Relaxed crystal structures

La2SeBr2 (R-3m), relaxed in r2SCAN+rVV10:
{"group": "R-3m", "cell": {"a": 4.282, "c": 29.958}, "sites": [["La", "6c", 0, 0, 0.3884], ["Se", "3a", 0, 0, 0], ["Br", "6c", 0, 0, 0.2165]]}

Ti2CBr2 (R-3m), relaxed in r2SCAN+rVV10:
{"group": "R-3m", "cell": {"a": 3.306, "c": 27.276}, "sites": [["Ti", "6c", 0, 0, 0.3722], ["C", "3a", 0, 0, 0], ["Br", "6c", 0, 0, 0.2279]]}

Sr2LaN2 (R-3m), relaxed in r2SCAN+rVV10:
{"group": "R-3m", "cell": {"a": 3.778, "c": 30.058}, "sites": [["N", "6c", 0, 0, 0.3835], ["La", "3a", 0, 0, 0], ["Sr", "6c", 0, 0, 0.2372]]}

Ba2LaN2 (R-3m), relaxed in rev-vdW-DF2:
{"group": "R-3m", "cell": {"a": 3.823, "c": 31.778}, "sites": [["N", "6c", 0, 0, 0.3802], ["La", "3a", 0, 0, 0], ["Ba", "6c", 0, 0, 0.2384]]}
